Relaxed structures: I4/mmm Ba2PbO4(001) on P4mm BaTiO3(100)

4 cells of Ba2PbO4(001) on 5 of BaTiO3(100), with [100] along [02-1]; the film is strained by +4.7% and +3.1% in the plane and −2.3% along its normal. The learned potential PET-MAD placed the film on the substrate, for up to three pairs of terminations. DFT then relaxed up to 6 Å on each side of the interface, with the rest of the substrate held and the rest of the film rigid, and the same atoms of each slab alone.

The interface (49 Ba, 123 O, 12 Pb and 25 Ti atoms), relaxed in r2SCAN+rVV10:
209
Lattice="-7.9523 4.0379 0 -3.9762 -8.0758 0 0 0 51.2" pbc="T T F"
Ba -3.967 -8.055 6.931
O -5.971 -6.108 6.886
Ba -7.943 -4.018 6.931
Ba -3.967 -4.018 6.931
O -9.947 -2.07 6.886
O -5.971 -2.07 6.886
O -1.995 -2.07 6.886
Ba -7.943 0.02 6.931
Ba -3.966 0.02 6.931
O -5.971 1.968 6.886
O -3.985 -6.096 8.797
Ti -5.949 -6.001 8.779
O -9.943 -4.107 8.789
O -5.966 -4.107 8.789
O -7.961 -2.058 8.797
O -3.985 -2.058 8.797
Ti -9.925 -1.964 8.779
Ti -5.949 -1.964 8.779
Ti -1.972 -1.964 8.779
O -9.943 -0.069 8.789
O -5.966 -0.069 8.789
O -1.99 -0.069 8.789
O -7.961 1.98 8.797
O -3.985 1.98 8.797
Ti -5.949 2.074 8.779
Ba -3.973 -8.062 10.837
O -5.966 -6.103 10.826
Ba -7.949 -4.024 10.837
Ba -3.973 -4.024 10.837
O -9.943 -2.065 10.826
O -5.966 -2.065 10.826
O -1.99 -2.065 10.826
Ba -7.949 0.014 10.837
Ba -3.973 0.014 10.837
O -5.966 1.973 10.826
O -3.976 -6.101 12.797
Ti -5.964 -5.989 12.797
O -9.94 -4.123 12.797
O -5.964 -4.123 12.797
O -7.952 -2.064 12.797
O -3.976 -2.063 12.797
Ti -9.94 -1.951 12.797
Ti -5.964 -1.951 12.797
Ti -1.988 -1.951 12.797
O -9.94 -0.085 12.797
O -5.964 -0.085 12.797
O -1.988 -0.085 12.797
O -7.952 1.974 12.797
O -3.976 1.974 12.797
Ti -5.964 2.087 12.797
Ba -3.976 -8.063 14.785
O -5.964 -6.101 14.785
Ba -7.952 -4.025 14.785
Ba -3.976 -4.025 14.785
O -9.94 -2.064 14.785
O -5.964 -2.063 14.785
O -1.988 -2.063 14.785
Ba -7.952 0.013 14.785
Ba -3.976 0.013 14.785
O -5.964 1.974 14.785
O -3.976 -6.101 16.773
Ti -5.964 -5.989 16.773
O -9.94 -4.123 16.773
O -5.964 -4.123 16.773
O -7.952 -2.064 16.773
O -3.976 -2.063 16.773
Ti -9.94 -1.951 16.773
Ti -5.964 -1.951 16.773
Ti -1.988 -1.951 16.773
O -9.94 -0.085 16.773
O -5.964 -0.085 16.773
O -1.988 -0.085 16.773
O -7.952 1.974 16.773
O -3.976 1.974 16.773
Ti -5.964 2.087 16.773
Ba -3.976 -8.063 18.761
O -5.964 -6.101 18.761
Ba -7.952 -4.025 18.761
Ba -3.976 -4.025 18.761
O -9.94 -2.064 18.761
O -5.964 -2.063 18.761
O -1.988 -2.063 18.761
Ba -7.952 0.013 18.761
Ba -3.976 0.013 18.761
O -5.964 1.974 18.761
Ti -5.99 -6.042 20.744
O -7.902 -2.073 20.744
O -4.004 -2.062 20.735
Ti -9.983 -1.952 20.667
Ti -6.01 -1.893 20.692
O -9.931 -0.095 20.729
O -3.913 -6.119 20.77
O -5.923 -4.17 20.795
O -9.908 -4.09 20.752
Ti -2.065 -1.955 20.812
O -5.96 -0.076 20.763
O -1.972 -0.076 20.771
O -7.93 1.99 20.812
O -3.886 1.96 20.776
Ti -6.02 2.129 20.827
Ba -7.873 -4.09 22.713
Ba -4.043 -4.061 22.721
O -2.125 -2.108 22.681
O -9.867 -1.995 22.679
O -5.846 2.034 22.687
O -5.979 -1.996 22.782
Ba -3.923 0.058 22.8
O -5.857 -6.186 22.875
Ba -0.106 -0.155 22.948
Ba -7.996 0.246 22.886
Ti -9.95 -2.069 24.43
O -9.734 -3.947 24.603
Ti -6.161 -1.726 24.563
O -3.815 -6.187 24.784
O -6 -4.195 24.797
O -2.041 -4.137 24.806
O -5.845 0.005 24.75
O -3.771 1.804 24.828
Ti -5.887 -5.951 24.89
O -7.969 -1.983 24.923
O -7.504 2.06 24.912
Ti -5.747 2.31 25.011
O -4.429 -2.197 25.238
O -2.076 -0.659 25.191
Ti -2.618 -2.356 25.281
O -5.743 -6.185 26.875
O -5.506 2.566 26.876
Ba -4.083 0.245 26.988
O -2.565 -2.677 27.105
Ba -6.216 -3.546 27.304
O -7.296 -0.353 27.297
Ba -8.113 2.562 27.287
Ba -9.897 -1.229 27.358
O -11.158 -3.44 28.826
O -8.23 -2.722 28.903
O -5.067 -1.586 28.926
Pb -5.215 -6.495 28.997
O -4.165 -4.508 29.043
Pb -9.196 -4.637 29.118
O -2.184 -0.445 29.102
Pb -3.133 -2.509 29.24
O -7.186 -5.502 29.34
Pb -7.096 -0.452 29.27
O -9.197 0.486 29.545
O -6.2 1.558 29.588
Ba -6.135 -3.489 30.977
Ba -10.203 -1.691 30.97
Ba -4.09 0.439 30.965
Ba -8.171 2.773 30.995
O -5.028 -6.592 31.169
O -9.397 -4.26 31.254
O -3.399 -2.286 31.32
O -6.983 -0.886 31.256
O -6.172 -3.508 33.48
O -10.148 -1.489 33.48
O -4.184 0.53 33.48
O -8.16 2.549 33.48
Ba -5.177 -6.535 33.768
Ba -9.153 -4.516 33.768
Ba -3.189 -2.497 33.768
Ba -7.165 -0.478 33.768
O -7.164 -5.526 35.606
O -4.185 -4.516 35.606
O -11.14 -3.507 35.606
Pb -6.171 -3.506 35.606
O -8.161 -2.497 35.606
Pb -10.147 -1.487 35.606
O -5.176 -1.488 35.606
O -2.197 -0.478 35.606
O -9.152 0.531 35.606
Pb -4.183 0.532 35.606
O -6.173 1.541 35.606
Pb -8.159 2.551 35.606
Ba -5.176 -6.534 37.443
Ba -9.152 -4.515 37.443
Ba -3.188 -2.496 37.443
Ba -7.164 -0.477 37.443
O -6.173 -3.507 37.733
O -10.149 -1.488 37.733
O -4.185 0.531 37.733
O -8.161 2.55 37.733
O -5.178 -6.528 39.948
O -9.154 -4.509 39.948
O -3.19 -2.49 39.948
O -7.166 -0.471 39.948
Ba -6.178 -3.51 40.221
Ba -10.154 -1.491 40.221
Ba -4.19 0.528 40.221
Ba -8.166 2.547 40.221
Pb -5.179 -6.533 42.069
O -7.171 -5.529 42.076
Pb -9.155 -4.514 42.069
O -4.188 -4.513 42.08
O -11.147 -3.51 42.076
O -8.164 -2.494 42.08
Pb -3.191 -2.495 42.069
O -5.183 -1.491 42.076
Pb -7.167 -0.476 42.069
O -2.2 -0.475 42.08
O -9.159 0.528 42.076
O -6.176 1.544 42.08
Ba -6.168 -3.504 43.88
Ba -10.144 -1.485 43.88
Ba -4.18 0.534 43.88
Ba -8.156 2.553 43.88
O -5.184 -6.534 44.163
O -9.161 -4.515 44.163
O -3.196 -2.496 44.163
O -7.172 -0.477 44.163

The strained slab of I4/mmm Ba2PbO4(001) alone (24 Ba, 48 O and 12 Pb atoms), relaxed in r2SCAN+rVV10:
84
Lattice="-7.9523 4.0379 0 -3.9762 -8.0758 0 0 0 30.24" pbc="T T F"
O -4.696 -6.704 6.598
O -9.507 -4.205 6.597
O -3.543 -2.188 6.597
O -6.683 -0.647 6.598
Ba -6.02 -3.227 6.836
Ba -10.173 -1.625 6.837
Ba -4.207 0.391 6.837
Ba -8.005 2.831 6.836
O -7.104 -5.46 8.279
O -9.091 0.596 8.28
Pb -5.12 -6.461 8.639
Pb -9.082 -4.448 8.638
O -4.123 -4.444 8.598
O -8.09 -2.428 8.647
Pb -3.118 -2.431 8.638
Pb -7.108 -0.404 8.638
O -2.127 -0.41 8.646
O -6.112 1.614 8.597
O -11.076 -3.433 9.003
O -5.111 -1.413 9.003
Ba -6.151 -3.56 10.47
Ba -10.037 -1.291 10.47
Ba -4.073 0.729 10.47
Ba -8.14 2.496 10.47
O -5.417 -6.279 10.734
O -8.786 -4.631 10.734
O -2.823 -2.614 10.734
O -7.405 -0.222 10.734
O -6.105 -3.436 12.964
O -10.081 -1.417 12.964
O -4.117 0.602 12.964
O -8.093 2.621 12.964
Ba -5.11 -6.464 13.252
Ba -9.086 -4.445 13.252
Ba -3.122 -2.426 13.252
Ba -7.098 -0.407 13.252
O -7.097 -5.454 15.09
O -4.118 -4.445 15.09
O -11.073 -3.435 15.09
Pb -6.104 -3.435 15.09
O -8.094 -2.426 15.09
Pb -10.081 -1.416 15.09
O -5.109 -1.416 15.09
O -2.13 -0.407 15.09
O -9.085 0.602 15.09
Pb -4.116 0.603 15.09
O -6.106 1.612 15.09
Pb -8.092 2.622 15.09
Ba -5.109 -6.463 16.926
Ba -9.085 -4.444 16.926
Ba -3.121 -2.425 16.926
Ba -7.097 -0.406 16.926
O -6.106 -3.436 17.216
O -10.082 -1.417 17.216
O -4.118 0.602 17.216
O -8.094 2.621 17.216
O -5.111 -6.457 19.432
O -9.088 -4.438 19.432
O -3.123 -2.419 19.432
O -7.099 -0.4 19.432
Ba -6.111 -3.439 19.705
Ba -10.087 -1.42 19.705
Ba -4.123 0.599 19.705
Ba -8.099 2.618 19.705
Pb -5.112 -6.462 21.553
O -7.104 -5.458 21.56
Pb -9.088 -4.443 21.553
O -4.121 -4.442 21.563
O -11.08 -3.439 21.56
O -8.097 -2.423 21.563
Pb -3.124 -2.424 21.553
O -5.116 -1.42 21.56
Pb -7.1 -0.405 21.553
O -2.133 -0.404 21.563
O -9.092 0.599 21.56
O -6.109 1.615 21.563
Ba -6.101 -3.433 23.364
Ba -10.077 -1.414 23.364
Ba -4.113 0.605 23.364
Ba -8.089 2.624 23.364
O -5.117 -6.463 23.647
O -9.094 -4.444 23.647
O -3.129 -2.425 23.647
O -7.106 -0.406 23.647

The interface (49 Ba, 123 O, 12 Pb and 25 Ti atoms), relaxed in r2SCAN+rVV10:
209
Lattice="-7.9523 4.0379 0 -3.9762 -8.0758 0 0 0 51.2" pbc="T T F"
O -3.88 -6.147 6.819
O -9.894 -4.188 6.841
O -5.917 -4.189 6.841
O -7.856 -2.109 6.819
O -3.88 -2.109 6.819
O -9.893 -0.151 6.841
O -5.917 -0.151 6.841
O -1.941 -0.151 6.841
O -7.856 1.929 6.819
O -3.88 1.929 6.819
Ti -6.04 -5.98 6.951
Ti -10.016 -1.942 6.951
Ti -6.04 -1.942 6.951
Ti -2.064 -1.942 6.951
Ti -6.04 2.096 6.951
O -5.942 -6.109 8.832
Ba -7.971 -4.029 8.752
Ba -3.995 -4.029 8.752
O -9.918 -2.072 8.832
O -5.942 -2.072 8.832
O -1.966 -2.072 8.832
Ba -7.971 0.009 8.752
Ba -3.995 0.009 8.752
Ba -0.019 0.009 8.752
O -5.942 1.966 8.832
O -3.928 -6.114 10.819
Ti -6.033 -5.975 10.837
O -9.921 -4.141 10.822
O -5.945 -4.141 10.822
O -7.904 -2.076 10.819
O -3.928 -2.076 10.819
Ti -10.009 -1.937 10.837
Ti -6.033 -1.937 10.837
Ti -2.057 -1.937 10.837
O -9.921 -0.103 10.822
O -5.945 -0.103 10.822
O -1.969 -0.103 10.822
O -7.904 1.962 10.819
O -3.928 1.962 10.819
Ti -6.033 2.101 10.837
Ba -3.976 -8.063 12.805
O -5.964 -6.101 12.805
Ba -7.952 -4.025 12.805
Ba -3.976 -4.025 12.805
O -9.94 -2.064 12.805
O -5.964 -2.063 12.805
O -1.988 -2.063 12.805
Ba -7.952 0.013 12.805
Ba -3.976 0.013 12.805
O -5.964 1.974 12.805
O -3.976 -6.101 14.793
Ti -5.964 -5.989 14.793
O -9.94 -4.123 14.793
O -5.964 -4.123 14.793
O -7.952 -2.064 14.793
O -3.976 -2.063 14.793
Ti -9.94 -1.951 14.793
Ti -5.964 -1.951 14.793
Ti -1.988 -1.951 14.793
O -9.94 -0.085 14.793
O -5.964 -0.085 14.793
O -1.988 -0.085 14.793
O -7.952 1.974 14.793
O -3.976 1.974 14.793
Ti -5.964 2.087 14.793
Ba -3.976 -8.063 16.781
O -5.964 -6.101 16.781
Ba -7.952 -4.025 16.781
Ba -3.976 -4.025 16.781
O -9.94 -2.064 16.781
O -5.964 -2.063 16.781
O -1.988 -2.063 16.781
Ba -7.952 0.013 16.781
Ba -3.976 0.013 16.781
O -5.964 1.974 16.781
O -3.976 -6.101 18.769
Ti -5.964 -5.989 18.769
O -9.94 -4.123 18.769
O -5.964 -4.123 18.769
O -7.952 -2.064 18.769
O -3.976 -2.063 18.769
Ti -9.94 -1.951 18.769
Ti -5.964 -1.951 18.769
Ti -1.988 -1.951 18.769
O -9.94 -0.085 18.769
O -5.964 -0.085 18.769
O -1.988 -0.085 18.769
O -7.952 1.974 18.769
O -3.976 1.974 18.769
Ti -5.964 2.087 18.769
Ba -3.97 -8.061 20.733
O -5.959 -6.104 20.715
Ba -7.969 -4.033 20.734
Ba -3.988 -4.012 20.728
Ba -7.952 -0.004 20.728
Ba -3.974 0.006 20.74
O -9.934 -2.059 20.755
O -5.967 -2.058 20.75
O -1.98 -2.063 20.767
O -5.962 1.957 20.755
O -3.952 -6.09 22.709
O -5.961 -4.068 22.716
Ti -5.965 -5.953 22.772
O -9.961 -4.151 22.813
O -7.976 -2.067 22.768
Ti -6.027 -1.986 22.799
O -3.948 -2.045 22.824
Ti -1.964 -1.967 22.773
Ti -9.995 -1.915 22.778
O -5.959 -0.098 22.763
O -1.951 -0.079 22.764
O -9.949 -0.049 22.772
O -7.93 1.958 22.763
Ti -5.994 1.996 22.784
O -3.959 1.972 22.754
O -5.889 -6.018 24.601
Ba -8.122 -4.12 24.608
Ba -11.893 -3.976 24.637
Ba -3.818 -0.017 24.62
Ba -4.027 -3.877 24.689
O -6.068 -2.132 24.722
O -10.025 -2 24.728
O -1.885 -2.015 24.74
Ba -7.966 -0.056 24.693
O -5.916 1.836 24.712
O -9.642 -4.242 27.24
O -3.979 -2.577 27.29
O -8.04 -0.511 27.306
O -2.636 0.852 27.294
Ba -5.329 1.079 27.411
Ba -6.734 -2.983 27.459
Ba -10.629 -1.611 27.494
Ba -1.506 -1.589 27.503
O -5.207 -4.576 29.046
O -4.026 -7.451 29.085
Pb -6.118 -6.61 29.246
O -7.124 1.687 29.173
Pb -9.991 -4.403 29.338
O -2.095 -3.612 29.384
Pb -4.058 -2.561 29.419
O -5.998 -1.405 29.361
Pb -8.005 -0.394 29.433
O -8.142 -5.642 29.491
O -8.937 -2.421 29.516
O -2.983 -0.679 29.767
Ba -3.238 -5.56 31.168
Ba -6.968 -3.665 31.158
Ba -0.894 -1.464 31.189
Ba -5.08 0.516 31.165
O -5.901 -6.433 31.387
O -10.207 -4.457 31.443
O -4.316 -2.936 31.474
O -7.825 -0.139 31.497
O -3.063 -5.554 33.679
O -7.039 -3.535 33.679
O -1.075 -1.516 33.679
O -5.051 0.503 33.679
Ba -6.045 -6.562 33.966
Ba -10.021 -4.544 33.966
Ba -4.057 -2.525 33.966
Ba -8.033 -0.506 33.966
O -4.056 -7.572 35.804
O -8.032 -5.553 35.804
Pb -3.063 -5.553 35.804
O -5.053 -4.543 35.805
Pb -7.039 -3.534 35.804
O -2.067 -3.534 35.804
O -9.029 -2.524 35.805
O -6.044 -1.515 35.804
Pb -1.075 -1.515 35.804
O -3.064 -0.505 35.805
Pb -5.051 0.504 35.804
O -7.041 1.514 35.805
Ba -6.044 -6.562 37.641
Ba -10.02 -4.543 37.641
Ba -4.056 -2.524 37.641
Ba -8.032 -0.505 37.641
O -3.065 -5.554 37.931
O -7.041 -3.535 37.931
O -1.076 -1.516 37.931
O -5.053 0.503 37.931
O -6.046 -6.556 40.147
O -10.022 -4.537 40.147
O -4.058 -2.518 40.147
O -8.034 -0.499 40.147
Ba -3.069 -5.556 40.419
Ba -7.046 -3.538 40.419
Ba -1.081 -1.519 40.419
Ba -5.057 0.5 40.419
O -4.062 -7.576 42.274
Pb -6.046 -6.561 42.267
O -8.038 -5.557 42.274
Pb -10.023 -4.542 42.267
O -5.056 -4.541 42.278
O -2.074 -3.538 42.274
O -9.032 -2.522 42.278
Pb -4.058 -2.523 42.267
O -6.05 -1.519 42.274
Pb -8.034 -0.504 42.267
O -3.067 -0.503 42.278
O -7.044 1.516 42.278
Ba -3.06 -5.551 44.079
Ba -7.036 -3.532 44.079
Ba -1.071 -1.513 44.079
Ba -5.048 0.506 44.079
O -6.052 -6.561 44.361
O -10.028 -4.543 44.361
O -4.064 -2.523 44.361
O -8.04 -0.505 44.361
